Relaxed structures from a DFT study of these cases:
- the reaction In(Me2amd)2* + F* + H(Me2amd)(g) → In(Me2amd)3* + HF(g) (Me2amd = N,N'-dimethylacetamidinate) at a top In atom (originally bonded to 3 O and 3 F) on fluorinated bixbyite In2O3(111), with 3.4 F per nm²
- the reaction In(Me2amd)3* → In vacancy + In(Me2amd)3(g) (Me2amd = N,N'-dimethylacetamidinate) at a top In atom (originally bonded to 3 O and 3 F) on fluorinated bixbyite In2O3(111), with 3.4 F per nm²
- the reaction In* + 3 F* → In vacancy + InF3(g) at a top In atom (originally bonded to 3 O and 3 F) on fluorinated bixbyite In2O3(111), with 3.4 F per nm²
- the reaction In* + 3 F* + 3 H(Me2amd)(g) → In vacancy + In(Me2amd)3(g) + 3 HF(g) (Me2amd = N,N'-dimethylacetamidinate) at a top In atom (originally bonded to 3 O and 3 F) on fluorinated bixbyite In2O3(111), with 3.4 F per nm²
- a top In atom (originally bonded to 3 O and 3 F) carrying 2 Me2amd (the surface has 2 F fewer; Me2amd = N,N'-dimethylacetamidinate) on fluorinated bixbyite In2O3(111), with 3.4 F per nm²
- a top In atom (originally bonded to 3 O and 3 F) carrying 3 Me2amd (the surface has 3 F fewer; Me2amd = N,N'-dimethylacetamidinate) on fluorinated bixbyite In2O3(111), with 3.4 F per nm²

They can include metastable forms and reference structures, such as a clean host or a free molecule. Learned potentials proposed many of the starting structures, and made any amorphous part.

A slab (C12F9H27In48N6O66), relaxed in r2SCAN+rVV10 with the first 43 atoms held:
168
Lattice="14.3236 0 0 -7.1618 12.4046 0 0 0 27.5" pbc="T T F"
F 4.151 0.143 6.001
F 12.12 3.526 6
F 5.206 8.733 6
F -0.077 6.39 6.285
F 1.662 9.144 6.285
F -1.592 9.274 6.285
O 3.451 6.006 6.653
O -3.689 6.41 6.653
O 0.23 12.391 6.653
O 8.844 3.03 6.839
O 5.36 3.228 6.839
O 7.274 6.145 6.839
O 10.521 0.148 6.889
O 2.026 3.216 6.889
O 8.93 9.039 6.889
In -1.907 5.341 7.19
In 3.485 8.084 7.189
In -1.586 11.382 7.19
In 3.672 1.929 7.34
In 7.034 1.99 7.258
In 10.812 2.217 7.339
In 9.079 5.097 7.258
In 5.366 5.315 7.258
In 6.993 8.256 7.339
In -0.003 8.269 7.433
In 1.715 5.209 7.535
In -3.512 8.311 7.535
In 1.789 11.287 7.535
In 0.351 2.24 7.654
In -5.401 10.977 7.653
In 5.042 11.591 7.654
O 1.878 0.639 7.798
O 12.827 1.309 7.797
O 6.772 10.455 7.797
O -0.246 4.362 8.107
O 3.502 10.012 8.106
O -3.265 10.432 8.107
O 5.278 0.785 8.201
O 11.001 4.179 8.202
O 5.2 7.438 8.201
O -1.668 7.31 8.318
O 1.661 7.307 8.317
O -0.001 10.191 8.318
O 5.433 4.93 9.345
O 7.315 2.229 9.359
O 8.728 5.2 9.354
O 7.461 8.185 9.533
O 10.551 1.839 9.571
O 3.478 2.352 9.564
O 1.955 4.883 9.712
O -3.906 8.28 9.726
O 1.948 11.653 9.728
O 0.296 2.037 9.819
O -5.54 11.121 9.807
O 5.267 11.645 9.829
In 2.034 0.841 10.132
In 5.409 1.333 10.178
In 12.56 1.341 10.237
In 10.5 4.031 10.22
In 5.616 7.061 10.182
In 6.9 10.18 10.193
In -0.014 4.155 10.272
In -3.606 10.313 10.313
In 3.576 10.363 10.311
In 7.157 4.122 10.365
In 1.79 6.93 10.443
In 3.796 4.214 10.539
In 8.906 6.982 10.522
In -2.061 7.4 10.474
In 0.253 10.496 10.455
In 8.796 1.193 10.563
O -0.265 6.299 10.754
O 1.849 9.025 10.79
O -1.617 9.568 10.814
O -3.195 12.328 10.85
O -1.912 3.449 10.914
O 5.121 9.009 10.869
O 6.873 0.082 11.105
O 10.837 5.926 11.144
O 3.787 6.417 11.09
O 5.525 3.076 11.422
O 8.867 3.265 11.411
O 7.001 6.002 11.405
O 1.763 0.92 12.217
O 7.252 10.204 12.24
O 12.592 1.057 12.317
O 0.317 4.003 12.409
O 9.064 7.464 12.547
O 3.593 10.686 12.489
O -3.93 10.251 12.624
O 9.095 0.736 12.684
O 3.228 4.192 12.682
O -1.823 7.634 12.765
In -0.323 6.051 12.916
O 1.55 6.962 12.9
In 2.118 9.12 12.934
O 0.365 10.257 12.921
In -3.65 12.391 12.947
In 5.438 9.403 13.012
In -1.805 9.684 12.99
In -1.631 3.047 13.12
In 7.159 0.094 13.211
In 1.8 2.714 13.22
In 3.68 6.209 13.203
In -3.625 6.302 13.344
In 11.06 0.228 13.449
In 8.977 2.947 13.5
In 5.195 3.198 13.506
In 7.325 6.24 13.481
In 8.641 9.275 13.512
O -1.937 5.071 13.774
O 3.815 8.209 13.755
O -1.827 11.647 13.773
O 7.013 2.148 13.916
O 8.979 5.027 13.933
O 5.466 5.243 13.937
O 3.67 1.838 13.999
O 10.893 2.396 14.022
O 6.817 8.148 14.062
F 5.567 11.15 14.293
F 0.137 2.47 14.51
F -3.843 7.988 14.674
H 1.636 11.03 15.08
N 3.258 12.248 15.531
H 8.313 0.253 15.606
N 8.338 10.164 15.634
C 1.888 11.847 15.763
H 4.277 8.742 15.948
H -3.023 11.622 15.871
H -3.414 9.896 16.042
C -5.122 11.183 16.021
H 3.211 1.18 16.126
N -5.679 12.347 16.132
H 7.608 8.31 16.237
In 6.502 11.516 16.161
N 12.329 0.839 16.337
C 11.012 0.672 16.391
H 1.669 1.997 16.355
C -3.691 10.902 16.352
H 9.358 8.459 16.468
C 8.406 8.984 16.541
C 2.23 1.097 16.598
H 12.529 2.906 16.729
H 1.724 11.466 16.777
H -0.341 1.948 16.924
C 4.389 8.914 17.018
C 12.909 1.943 17.087
H 10.354 2.53 17.166
N 5.329 9.985 17.233
H 9.154 1.252 17.351
C 10.217 1.469 17.388
H 3.393 9.144 17.426
H -3.545 10.997 17.433
H 4.722 7.969 17.466
H 8.233 9.304 17.573
H 2.351 1.047 17.686
H 12.726 1.87 18.166
H 10.58 1.302 18.404
C 5.78 10.314 18.433
N 6.663 11.304 18.428
H 0.802 0.207 19.355
C 7.286 11.801 19.625
H 5.807 8.603 19.702
H 4.26 9.429 19.654
C 5.339 9.591 19.669
H 7.882 11.042 20.151
H 6.568 12.214 20.347
H 5.608 10.127 20.576

A slab (C12F9H27In48N6O66), relaxed in r2SCAN+rVV10 with the first 43 atoms held:
168
Lattice="14.3236 0 0 -7.1618 12.4046 0 0 0 27.5" pbc="T T F"
F 4.151 0.143 6.001
F 12.12 3.526 6
F 5.206 8.733 6
F -0.077 6.39 6.285
F 1.662 9.144 6.285
F -1.592 9.274 6.285
O 3.451 6.006 6.653
O -3.689 6.41 6.653
O 0.23 12.391 6.653
O 8.844 3.03 6.839
O 5.36 3.228 6.839
O 7.274 6.145 6.839
O 10.521 0.148 6.889
O 2.026 3.216 6.889
O 8.93 9.039 6.889
In -1.907 5.341 7.19
In 3.485 8.084 7.189
In -1.586 11.382 7.19
In 3.672 1.929 7.34
In 7.034 1.99 7.258
In 10.812 2.217 7.339
In 9.079 5.097 7.258
In 5.366 5.315 7.258
In 6.993 8.256 7.339
In -0.003 8.269 7.433
In 1.715 5.209 7.535
In -3.512 8.311 7.535
In 1.789 11.287 7.535
In 0.351 2.24 7.654
In -5.401 10.977 7.653
In 5.042 11.591 7.654
O 1.878 0.639 7.798
O 12.827 1.309 7.797
O 6.772 10.455 7.797
O -0.246 4.362 8.107
O 3.502 10.012 8.106
O -3.265 10.432 8.107
O 5.278 0.785 8.201
O 11.001 4.179 8.202
O 5.2 7.438 8.201
O -1.668 7.31 8.318
O 1.661 7.307 8.317
O -0.001 10.191 8.318
O 5.443 4.954 9.343
O 8.729 5.21 9.347
O 7.307 2.221 9.359
O 10.533 1.84 9.586
O 3.474 2.355 9.567
O 7.468 8.192 9.551
O 1.971 4.876 9.712
O -3.899 8.27 9.723
O 1.926 11.647 9.74
O 0.3 2.034 9.822
O -5.538 11.107 9.793
O 5.24 11.659 9.819
In 2.047 0.818 10.148
In 6.877 10.198 10.143
In 5.383 1.32 10.196
In 12.556 1.346 10.21
In 10.466 4.029 10.204
In 5.629 7.086 10.189
In 0.017 4.133 10.271
In 7.157 4.129 10.341
In -3.579 10.325 10.317
In 3.552 10.366 10.312
In 1.803 6.935 10.443
In 3.813 4.226 10.53
In 8.928 6.989 10.547
In -2.035 7.386 10.45
In 0.217 10.485 10.479
In 8.766 1.182 10.585
O -0.226 6.23 10.735
O 1.838 9.032 10.813
O -1.628 9.562 10.841
O -1.915 3.481 10.863
O 5.104 9.034 10.865
O -3.214 12.341 10.905
O 6.853 0.077 11.121
O 10.817 5.911 11.145
O 3.803 6.44 11.082
O 5.538 3.104 11.4
O 8.84 3.265 11.409
O 7.05 6.029 11.397
O 1.703 0.868 12.212
O 7.168 10.343 12.182
O 12.574 1.105 12.304
O 0.259 3.899 12.522
O -3.967 10.21 12.526
O 3.595 10.727 12.516
O -1.734 7.546 12.599
O 9.135 7.497 12.631
O 9.03 0.713 12.715
O 3.206 4.245 12.654
In -0.282 6.016 12.907
O 1.567 6.948 12.894
In -1.769 3.114 13.007
In 2.08 9.132 12.962
In 5.381 9.514 13.017
O 0.319 10.226 12.97
In -1.92 9.564 13.105
In -3.759 12.308 13.072
In 7.078 0.039 13.233
In 1.858 2.68 13.151
In 3.695 6.256 13.197
In -3.548 6.343 13.321
In 8.55 9.374 13.343
In 11.027 0.287 13.424
In 8.881 2.978 13.496
In 5.205 3.231 13.473
In 7.334 6.272 13.472
O -1.92 5.083 13.813
O 3.787 8.259 13.778
O -1.894 11.565 13.825
O 3.713 1.862 13.858
O 6.972 2.132 13.93
O 10.807 2.463 13.93
O 8.988 5.071 13.944
O 5.476 5.273 13.916
O 6.763 8.197 13.927
F 5.795 11.329 14.286
F -3.107 8.244 14.559
F 0.486 1.956 14.667
H 1.994 10.874 15.147
N -5.008 11.986 15.435
N -5.448 9.714 15.46
N 3.437 12.316 15.524
In 14.175 0.079 15.626
H 2.446 1.608 15.895
H 7.954 7.912 15.86
C 2.196 11.663 15.876
H 1.326 12.343 15.868
H 3.91 0.659 16.013
C -4.817 10.743 15.963
N 12.355 1.307 16.053
H 9.715 7.886 16.148
C 2.836 0.646 16.207
C 8.802 8.481 16.238
H 5.85 9.184 16.181
C 11.151 0.812 16.33
H 12.01 3.369 16.328
H -0.625 2.869 16.377
C 12.692 2.584 16.676
H 2.227 11.18 16.858
C 5.74 9.711 17.13
C -3.91 10.549 17.147
N 6.517 10.922 17.091
H -3.035 11.19 17.056
H -3.584 9.516 17.21
H 2.653 0.536 17.275
H 10.106 2.379 17.32
H 8.61 8.696 17.291
H 4.669 9.911 17.274
C 10.394 1.343 17.519
H 9.492 0.776 17.728
H 12.67 2.555 17.771
N 0.264 0.386 17.887
H 6.063 9.027 17.925
H -4.424 10.822 18.074
C 6.857 11.625 18.16
H 11.025 1.353 18.41
H 1.121 2.183 18.442
C 0.718 1.286 18.915
H 1.52 0.864 19.538
C 6.592 11.122 19.548
H -0.085 1.614 19.59
H 7.028 10.129 19.682
H 5.515 11.015 19.703
H 6.99 11.786 20.311

A slab (C12F9H27In48N6O66), relaxed in r2SCAN+rVV10 with the first 43 atoms held:
168
Lattice="14.3236 0 0 -7.1618 12.4046 0 0 0 27.5" pbc="T T F"
F 4.151 0.143 6.001
F 12.12 3.526 6
F 5.206 8.733 6
F -0.077 6.39 6.285
F 1.662 9.144 6.285
F -1.592 9.274 6.285
O 3.451 6.006 6.653
O -3.689 6.41 6.653
O 0.23 12.391 6.653
O 8.844 3.03 6.839
O 5.36 3.228 6.839
O 7.274 6.145 6.839
O 10.521 0.148 6.889
O 2.026 3.216 6.889
O 8.93 9.039 6.889
In -1.907 5.341 7.19
In 3.485 8.084 7.189
In -1.586 11.382 7.19
In 3.672 1.929 7.34
In 7.034 1.99 7.258
In 10.812 2.217 7.339
In 9.079 5.097 7.258
In 5.366 5.315 7.258
In 6.993 8.256 7.339
In -0.003 8.269 7.433
In 1.715 5.209 7.535
In -3.512 8.311 7.535
In 1.789 11.287 7.535
In 0.351 2.24 7.654
In -5.401 10.977 7.653
In 5.042 11.591 7.654
O 1.878 0.639 7.798
O 12.827 1.309 7.797
O 6.772 10.455 7.797
O -0.246 4.362 8.107
O 3.502 10.012 8.106
O -3.265 10.432 8.107
O 5.278 0.785 8.201
O 11.001 4.179 8.202
O 5.2 7.438 8.201
O -1.668 7.31 8.318
O 1.661 7.307 8.317
O -0.001 10.191 8.318
O 7.302 2.285 9.326
O 5.451 4.958 9.355
O 8.72 5.262 9.35
O 10.544 1.851 9.536
O 3.501 2.36 9.522
O 7.445 8.214 9.559
O 1.936 4.88 9.732
O -3.913 8.274 9.726
O 1.973 11.641 9.711
O 0.271 2.031 9.823
O -5.557 11.144 9.828
O 5.254 11.637 9.831
In 2.052 0.889 10.189
In 5.409 1.306 10.199
In 12.544 1.328 10.19
In 10.458 4.046 10.174
In 5.573 7.046 10.194
In 6.893 10.199 10.197
In 0.025 4.115 10.331
In -3.592 10.325 10.309
In 3.576 10.346 10.302
In 8.736 1.212 10.418
In 7.165 4.167 10.384
In -2.056 7.381 10.447
In 3.819 4.198 10.511
In 1.794 6.922 10.483
In 0.272 10.48 10.461
In 8.888 7.04 10.57
O -0.306 6.234 10.822
O 1.904 9.029 10.801
O -1.58 9.474 10.781
O -1.936 3.46 10.865
O 5.108 9 10.86
O -3.219 12.337 10.864
O 6.87 0.037 11.083
O 10.826 5.931 11.114
O 3.773 6.402 11.153
O 5.618 3.052 11.408
O 8.881 3.363 11.402
O 7.044 6.09 11.435
O 1.893 1.199 12.233
O 12.471 1.029 12.299
O 7.128 10.248 12.287
O 9.045 0.873 12.421
O 3.334 4.066 12.528
O -3.864 10.198 12.491
O 0.213 3.871 12.623
O 3.697 10.658 12.591
O 9.139 7.53 12.689
O 1.48 6.975 12.831
O 0.385 10.203 12.832
In -1.775 9.687 12.929
In 3.492 0.008 13.017
In 12.482 3.048 12.969
In -0.345 6.001 12.988
O -1.906 7.601 12.964
In 2.128 9.091 12.974
In 5.407 9.237 12.983
In 10.658 6.17 13.224
In 7.3 0.011 13.278
In 10.778 0.255 13.308
In 3.512 6.036 13.342
In 1.941 2.855 13.519
In 8.893 2.945 13.478
In 5.237 3.156 13.495
In 7.283 6.286 13.529
In 8.664 9.474 13.49
O -1.774 11.632 13.682
O -2.026 5.002 13.79
O 3.792 8.111 13.771
O 7.036 2.09 13.939
O 8.948 5.028 13.933
O 5.483 5.223 13.927
O 10.798 2.292 14.071
F -5.481 11.654 14.111
O 3.777 1.818 14.17
O 6.888 8.242 14.155
H 5.947 11.572 14.247
H -0.851 1.561 14.585
F 1.954 11.951 14.617
F 2.265 4.882 14.717
H -0.837 3.236 15.272
H 5.207 10.307 15.29
C 5.629 11.324 15.27
C -0.517 2.195 15.413
H -3.903 7.219 15.419
N 0.937 2.036 15.503
N -4.574 9.275 15.496
H 4.793 11.996 15.554
H 8.689 7.501 15.691
C 9.685 7.885 15.913
H -2.21 8.271 16.028
C -3.543 9.983 15.993
H -1.537 11.828 16.017
N -3.587 11.3 16.101
N 6.763 11.469 16.129
In -5.508 12.32 16.145
H -1.412 9.842 16.224
H -1.033 1.817 16.302
H 4.527 0.701 16.462
H 0.483 4.47 16.474
C -2.302 9.262 16.469
C 1.496 2.583 16.647
C -2.436 12.044 16.595
H 6.07 8.845 16.855
H -4.465 7.758 16.987
C 1.167 3.953 17.139
H 2.081 4.547 17.194
C 6.961 10.732 17.216
N 2.295 1.778 17.271
H -2.313 9.149 17.557
C 6.03 9.632 17.616
H 5 9.991 17.656
H -2.243 11.839 17.656
N -6.24 11.035 17.846
H 3.858 2.91 18.111
H 0.736 3.894 18.143
C 3.072 2.209 18.413
H 6.294 9.206 18.58
H 8.739 9.183 18.652
H 3.548 1.341 18.865
C -5.708 10.24 18.922
H 2.451 2.697 19.17
H -4.721 10.625 19.184
H 8.001 10.284 19.829

A slab (C12F9H27In48N6O66), relaxed in r2SCAN+rVV10 with the first 43 atoms held:
168
Lattice="14.3236 0 0 -7.1618 12.4046 0 0 0 27.5" pbc="T T F"
F 4.151 0.143 6.001
F 12.12 3.526 6
F 5.206 8.733 6
F -0.077 6.39 6.285
F 1.662 9.144 6.285
F -1.592 9.274 6.285
O 3.451 6.006 6.653
O -3.689 6.41 6.653
O 0.23 12.391 6.653
O 8.844 3.03 6.839
O 5.36 3.228 6.839
O 7.274 6.145 6.839
O 10.521 0.148 6.889
O 2.026 3.216 6.889
O 8.93 9.039 6.889
In -1.907 5.341 7.19
In 3.485 8.084 7.189
In -1.586 11.382 7.19
In 3.672 1.929 7.34
In 7.034 1.99 7.258
In 10.812 2.217 7.339
In 9.079 5.097 7.258
In 5.366 5.315 7.258
In 6.993 8.256 7.339
In -0.003 8.269 7.433
In 1.715 5.209 7.535
In -3.512 8.311 7.535
In 1.789 11.287 7.535
In 0.351 2.24 7.654
In -5.401 10.977 7.653
In 5.042 11.591 7.654
O 1.878 0.639 7.798
O 12.827 1.309 7.797
O 6.772 10.455 7.797
O -0.246 4.362 8.107
O 3.502 10.012 8.106
O -3.265 10.432 8.107
O 5.278 0.785 8.201
O 11.001 4.179 8.202
O 5.2 7.438 8.201
O -1.668 7.31 8.318
O 1.661 7.307 8.317
O -0.001 10.191 8.318
O 5.473 4.952 9.345
O 7.298 2.244 9.354
O 8.745 5.218 9.366
O 10.524 1.844 9.548
O 3.488 2.373 9.55
O 7.475 8.234 9.566
O 1.939 4.874 9.732
O -3.886 8.254 9.72
O 1.946 11.662 9.708
O 0.289 2.029 9.813
O -5.55 11.134 9.824
O 5.23 11.648 9.798
In 2.049 0.87 10.193
In 5.374 1.338 10.192
In 12.541 1.352 10.155
In 10.493 4.018 10.216
In 5.635 7.105 10.187
In 6.861 10.233 10.183
In -0.009 4.116 10.324
In -3.561 10.33 10.275
In 3.567 10.324 10.27
In 7.173 4.142 10.374
In 0.265 10.492 10.438
In 8.754 1.185 10.53
In 3.821 4.237 10.515
In 1.772 6.917 10.455
In -2.047 7.353 10.487
In 8.922 7.009 10.55
O 1.841 9.029 10.741
O -0.297 6.222 10.841
O -1.562 9.482 10.777
O -1.93 3.433 10.945
O 5.143 9.037 10.931
O -3.224 12.346 10.907
O 3.819 6.442 11.037
O 6.838 0.062 11.077
O 10.808 5.916 11.177
O 5.563 3.099 11.419
O 8.873 3.232 11.403
O 7.057 6.073 11.41
O 12.517 0.987 12.204
O 1.835 1.13 12.26
O 7.07 10.52 12.26
O -3.859 10.123 12.401
O 3.505 10.695 12.398
O 0.272 3.881 12.519
O 3.311 4.262 12.633
O 8.99 0.692 12.672
O 1.621 6.978 12.716
O 9.119 7.559 12.656
O -1.831 7.55 12.899
In 2.091 9.107 12.898
In -1.774 9.646 12.92
O 0.351 10.252 12.904
In -0.229 5.95 13.039
In 5.349 9.585 13.124
In -3.762 12.347 13.093
In 7.042 0.086 13.195
In -1.657 2.879 13.151
In 3.713 6.275 13.157
In 8.587 9.525 13.236
In 10.953 0.212 13.284
In 10.659 6.226 13.318
In 1.924 2.891 13.412
H 0.081 0.61 13.484
In 8.904 2.911 13.492
In 5.215 3.254 13.5
In 7.312 6.385 13.482
O -2.031 4.902 13.799
O 8.879 5.006 13.815
O 3.805 8.263 13.783
O -1.891 11.572 13.761
O 6.975 2.13 13.928
O 5.504 5.335 13.929
O 3.751 1.867 14.041
O 6.912 8.384 14.044
O 10.783 2.225 14.061
F -5.031 11.116 14.48
C 0.054 0.702 14.564
F 4.809 11.239 14.566
H 1.085 0.702 14.943
H 6.749 12.198 14.943
N -0.656 1.923 14.959
H -0.383 7.824 15.006
H -2.873 8.767 15.139
N 0.389 5.886 15.207
N 1.676 3.919 15.448
H 1.334 7.788 15.449
N -3.56 6.834 15.531
C 0.362 7.308 15.619
H -4.536 8.742 15.724
C -3.554 8.259 15.825
In -1.9 5.047 15.924
C 1.26 5.088 15.895
H 2.45 2.045 15.992
H 8.154 7.362 16.044
C 9.877 6.064 16.237
C -0.887 2.045 16.261
C 2.319 3.031 16.431
H 8.48 3.755 16.352
N 10.282 4.85 16.461
H 3.321 3.371 16.708
C 8.566 6.603 16.714
H 0.063 7.439 16.657
H 9.938 2.843 16.777
N -1.37 3.159 16.802
H 7.838 5.803 16.843
H -3.189 8.453 16.839
H 13.126 0.019 16.876
C 9.418 3.79 16.921
H 0.462 0.55 17.011
H 2.23 6.546 17.114
C 13.754 0.87 17.156
C 1.695 5.602 17.244
H 1.713 2.936 17.335
F -1.448 6.135 17.569
H 8.707 7.084 17.688
H 2.349 4.921 17.771
H 0.811 5.812 17.851
H 9.168 3.891 17.983
H 13.604 1.086 18.206
C -1.722 3.183 18.223
H 11.897 2.39 18.489
H -2.182 4.142 18.455
H -0.842 3.097 18.87

A slab (C12F9H27In48N6O66), relaxed in r2SCAN+rVV10 with the first 43 atoms held:
168
Lattice="14.3236 0 0 -7.1618 12.4046 0 0 0 27.5" pbc="T T F"
F 4.151 0.143 6.001
F 12.12 3.526 6
F 5.206 8.733 6
F -0.077 6.39 6.285
F 1.662 9.144 6.285
F -1.592 9.274 6.285
O 3.451 6.006 6.653
O -3.689 6.41 6.653
O 0.23 12.391 6.653
O 8.844 3.03 6.839
O 5.36 3.228 6.839
O 7.274 6.145 6.839
O 10.521 0.148 6.889
O 2.026 3.216 6.889
O 8.93 9.039 6.889
In -1.907 5.341 7.19
In 3.485 8.084 7.189
In -1.586 11.382 7.19
In 3.672 1.929 7.34
In 7.034 1.99 7.258
In 10.812 2.217 7.339
In 9.079 5.097 7.258
In 5.366 5.315 7.258
In 6.993 8.256 7.339
In -0.003 8.269 7.433
In 1.715 5.209 7.535
In -3.512 8.311 7.535
In 1.789 11.287 7.535
In 0.351 2.24 7.654
In -5.401 10.977 7.653
In 5.042 11.591 7.654
O 1.878 0.639 7.798
O 12.827 1.309 7.797
O 6.772 10.455 7.797
O -0.246 4.362 8.107
O 3.502 10.012 8.106
O -3.265 10.432 8.107
O 5.278 0.785 8.201
O 11.001 4.179 8.202
O 5.2 7.438 8.201
O -1.668 7.31 8.318
O 1.661 7.307 8.317
O -0.001 10.191 8.318
O 5.473 4.952 9.345
O 7.298 2.244 9.354
O 8.745 5.218 9.366
O 10.524 1.844 9.549
O 3.488 2.373 9.55
O 7.476 8.234 9.566
O 1.939 4.874 9.732
O -3.886 8.254 9.72
O 1.946 11.663 9.708
O 0.289 2.029 9.813
O -5.55 11.134 9.824
O 5.23 11.649 9.798
In 2.049 0.87 10.192
In 5.374 1.338 10.191
In 12.541 1.352 10.156
In 10.494 4.018 10.216
In 5.635 7.105 10.187
In 6.861 10.233 10.182
In -0.009 4.116 10.323
In -3.561 10.33 10.275
In 3.566 10.325 10.27
In 7.174 4.142 10.374
In 0.265 10.493 10.439
In 8.754 1.185 10.53
In 3.822 4.237 10.515
In 1.772 6.918 10.455
In -2.047 7.353 10.487
In 8.923 7.009 10.55
O 1.84 9.029 10.741
O -0.297 6.221 10.841
O -1.562 9.482 10.777
O -1.93 3.433 10.945
O 5.143 9.037 10.931
O -3.224 12.346 10.906
O 3.819 6.442 11.036
O 6.838 0.063 11.078
O 10.808 5.916 11.177
O 5.563 3.099 11.419
O 8.873 3.232 11.404
O 7.057 6.073 11.409
O 12.516 0.988 12.206
O 1.835 1.129 12.258
O 7.069 10.521 12.259
O -3.86 10.123 12.401
O 3.504 10.696 12.398
O 0.273 3.881 12.519
O 3.311 4.262 12.633
O 8.989 0.693 12.673
O 1.622 6.978 12.715
O 9.12 7.559 12.656
O -1.829 7.55 12.9
In 2.09 9.107 12.898
In -1.775 9.646 12.921
O 0.35 10.252 12.905
In -0.227 5.949 13.039
In 5.348 9.586 13.123
In -3.762 12.346 13.091
In 7.041 0.087 13.196
In -1.658 2.879 13.15
In 3.713 6.276 13.156
In 8.586 9.526 13.234
In 10.952 0.212 13.286
In 10.661 6.228 13.318
In 1.925 2.89 13.411
H 0.097 0.621 13.486
In 8.904 2.911 13.493
In 5.214 3.254 13.5
In 7.313 6.386 13.482
O -2.03 4.902 13.799
O 8.88 5.007 13.816
O 3.805 8.263 13.783
O -1.891 11.572 13.761
O 6.974 2.131 13.931
O 5.505 5.335 13.928
O 3.751 1.866 14.038
O 6.912 8.385 14.042
O 10.782 2.225 14.065
F -5.035 11.119 14.478
C 0.053 0.706 14.566
F 4.807 11.238 14.568
H 6.74 12.199 14.929
H 1.076 0.701 14.962
N -0.66 1.925 14.96
H -0.364 7.827 15
N 0.393 5.884 15.206
H -2.812 8.751 15.187
N 1.681 3.917 15.448
N -3.555 6.832 15.531
H 1.349 7.781 15.452
C 0.373 7.306 15.617
H -4.509 8.757 15.673
C -3.543 8.256 15.83
In -1.897 5.049 15.924
C 1.262 5.084 15.896
H 2.462 2.044 15.987
H 8.17 7.381 16.047
C 9.879 6.062 16.233
C -0.9 2.042 16.26
H 8.483 3.755 16.344
C 2.327 3.028 16.429
N 10.284 4.849 16.46
H 3.328 3.372 16.707
C 8.565 6.6 16.702
H 0.069 7.441 16.654
H 13.117 -0.001 16.811
H 9.938 2.842 16.778
N -1.365 3.163 16.806
H 7.829 5.803 16.795
C 9.418 3.79 16.918
H -3.234 8.442 16.863
H 0.432 0.555 17.059
C 13.709 0.853 17.147
H 2.235 6.536 17.12
C 1.693 5.596 17.248
H 1.721 2.928 17.332
F -1.448 6.145 17.565
H 8.691 7.049 17.693
H 2.339 4.91 17.779
H 0.806 5.812 17.85
H 9.162 3.893 17.978
H 13.492 1.042 18.191
C -1.7 3.194 18.231
H 11.883 2.435 18.502
H -2.109 4.173 18.473
H -0.819 3.06 18.866
